Relaxed point defects in Y5Sn4 (P63/mcm)

Each is one defect in a periodic cell, named by the atoms that it adds and removes. Nearby atoms may have rearranged, and its site needn't be the most stable one. Unless it was free, the lattice is the bulk crystal's, which may come from another functional.

One Y vacancy (Sn24Y29), relaxed in r2SCAN:
53
Lattice="-9.3308 0 0 4.6654 -8.0807 0 0 0 19.7889" pbc="T T T"
Y 0 -5.387 0
Sn 0 0 0
Y -5.924 -5.845 1.59
Y -1.307 -2.208 1.59
Y -6.765 -0.028 1.59
Sn 1.068 -7.988 1.715
Sn -2.786 -5.011 1.715
Sn 1.719 -3.162 1.715
Y -4.665 -2.694 3.066
Sn 0 0 3.208
Y 0 -5.387 3.316
Y 2.19 -8.075 4.907
Y -3.423 -5.939 4.907
Sn -6.471 -4.903 4.909
Sn -1.849 -3.153 4.909
Y 1.233 -2.147 4.907
Sn -5.676 -0.025 4.909
Y -4.665 -2.694 6.523
Y 0 -5.387 6.598
Sn 0 0 6.598
Y -5.912 -5.908 8.245
Sn -2.85 -4.93 8.226
Sn -7.51 -3.148 8.226
Y -1.259 -2.166 8.245
Y -6.826 -0.007 8.245
Sn -3.636 -0.003 8.226
Y 0 -5.387 9.894
Y -4.665 -2.694 9.894
Sn 0 0 9.894
Y -3.419 -5.908 11.544
Y -8.072 -2.166 11.544
Y -2.505 -0.007 11.544
Sn -6.481 -4.93 11.563
Sn -1.82 -3.148 11.563
Sn -5.695 -0.003 11.563
Y 0 -5.387 13.19
Sn 0 0 13.191
Y -4.665 -2.694 13.266
Y -2.19 -8.075 14.882
Y 3.423 -5.939 14.882
Sn -2.86 -4.903 14.88
Sn -7.482 -3.153 14.88
Y -1.233 -2.147 14.882
Sn -3.655 -0.025 14.88
Y 0 -5.387 16.473
Sn 0 0 16.581
Y -4.665 -2.694 16.723
Sn -1.068 -7.988 18.073
Sn 2.786 -5.011 18.073
Sn -1.719 -3.162 18.073
Y -3.407 -5.845 18.199
Y -8.024 -2.208 18.199
Y -2.565 -0.028 18.199

One Sn vacancy (Sn23Y30), relaxed in r2SCAN:
53
Lattice="-9.3308 0 0 4.6654 -8.0807 0 0 0 19.7889" pbc="T T T"
Y 0 -5.387 0
Y -4.665 -2.694 0
Y 3.437 -5.954 1.648
Sn -2.85 -4.937 1.627
Sn 1.815 -3.144 1.627
Y -1.228 -2.127 1.648
Y -6.875 0 1.648
Sn -3.63 0 1.627
Y 0 -5.387 3.293
Y -4.665 -2.694 3.293
Sn 0 0 3.288
Sn 2.85 -4.937 4.928
Sn -1.815 -3.144 4.928
Sn -5.701 0 4.928
Y -3.415 -5.914 4.965
Y 1.251 -2.166 4.965
Y -2.501 0 4.965
Y 0 -5.387 6.591
Y -4.665 -2.694 6.591
Sn 0 0 6.598
Y 3.414 -5.913 8.243
Sn -2.848 -4.932 8.239
Sn 1.818 -3.148 8.239
Y -1.252 -2.168 8.243
Y -6.827 0 8.243
Sn -3.635 0 8.239
Y 0 -5.387 9.894
Y -4.665 -2.694 9.894
Sn 0 0 9.894
Y -3.414 -5.913 11.546
Sn 2.848 -4.932 11.55
Sn -1.818 -3.148 11.55
Y 1.252 -2.168 11.546
Sn -5.695 0 11.55
Y -2.503 0 11.546
Y 0 -5.387 13.197
Y -4.665 -2.694 13.197
Sn 0 0 13.19
Y 3.415 -5.914 14.824
Y -1.251 -2.166 14.824
Y -6.829 0 14.824
Sn -2.85 -4.937 14.861
Sn 1.815 -3.144 14.861
Sn -3.63 0 14.861
Y 0 -5.387 16.496
Y -4.665 -2.694 16.496
Sn 0 0 16.501
Y -3.437 -5.954 18.141
Y 1.228 -2.127 18.141
Y -2.456 0 18.141
Sn 2.85 -4.937 18.161
Sn -1.815 -3.144 18.161
Sn -5.701 0 18.161
